Relaxed point defects in YNZr2 (P-3m1)

Each is one defect in a periodic cell, named by the atoms that it adds and removes. Nearby atoms may have rearranged, and its site needn't be the most stable one. Unless it was free, the lattice is the bulk crystal's, which may come from another functional.

One interstitial He atom (HeN14Y14Zr28, net moment 0.7 μB), relaxed in r2SCAN with the lattice free:
57
Lattice="6.6954 5.7984 0 1.6739 -8.6976 0 0 0 -16.3221" pbc="T T T"
Y 3.349 -3.867 -14.671
Y 6.696 -3.863 -14.67
Y 1.672 -0.965 -14.671
Y 5.024 -0.964 -14.671
Y 3.347 1.933 -14.67
Y 6.697 1.933 -14.67
Y 1.674 -6.764 -14.617
N 1.675 -8.695 -13.29
N 3.346 -5.798 -13.29
N 1.674 -2.901 -13.302
N 5.024 -2.898 -13.302
N 3.346 0.002 -13.302
N 6.697 0 -13.29
N 5.022 2.9 -13.301
Zr 1.675 -4.825 -12.024
Zr 5.022 -4.832 -12.035
Zr 3.348 -1.932 -12.037
Zr 6.69 -1.935 -12.024
Zr 1.679 0.963 -12.024
Zr 5.023 0.968 -12.035
Zr 6.695 3.867 -12.035
Zr 1.674 -6.764 -9.398
Zr 3.352 -3.865 -9.402
Zr 6.695 -3.865 -9.4
Zr 1.672 -0.969 -9.402
Zr 5.02 -0.962 -9.402
Zr 3.349 1.933 -9.4
Zr 6.696 1.935 -9.4
Zr 1.674 -4.827 -6.923
Zr 5.021 -4.834 -6.924
Zr 3.348 -1.932 -6.93
Zr 6.692 -1.934 -6.923
Zr 1.678 0.965 -6.923
Zr 5.025 0.968 -6.924
Zr 6.694 3.869 -6.924
Zr 1.674 -6.764 -4.297
Zr 3.354 -3.864 -4.297
Zr 6.692 -3.872 -4.294
Zr 1.672 -0.971 -4.297
Zr 5.018 -0.961 -4.297
Zr 3.356 1.934 -4.294
Zr 6.692 1.94 -4.294
N 1.672 -8.687 -3.019
N 3.341 -5.805 -3.019
N 1.672 -2.883 -3.033
N 5.01 -2.907 -3.033
N 3.362 -0.005 -3.033
N 6.706 -0.002 -3.019
N 5.022 2.9 -3.029
Y 1.676 -4.777 -1.693
Y 5.012 -4.844 -1.653
Y 6.648 -1.957 -1.693
Y 3.348 -1.932 -1.66
Y 1.72 0.939 -1.693
Y 5.038 0.965 -1.653
Y 6.69 3.882 -1.653
He 1.674 -6.764 -0.637
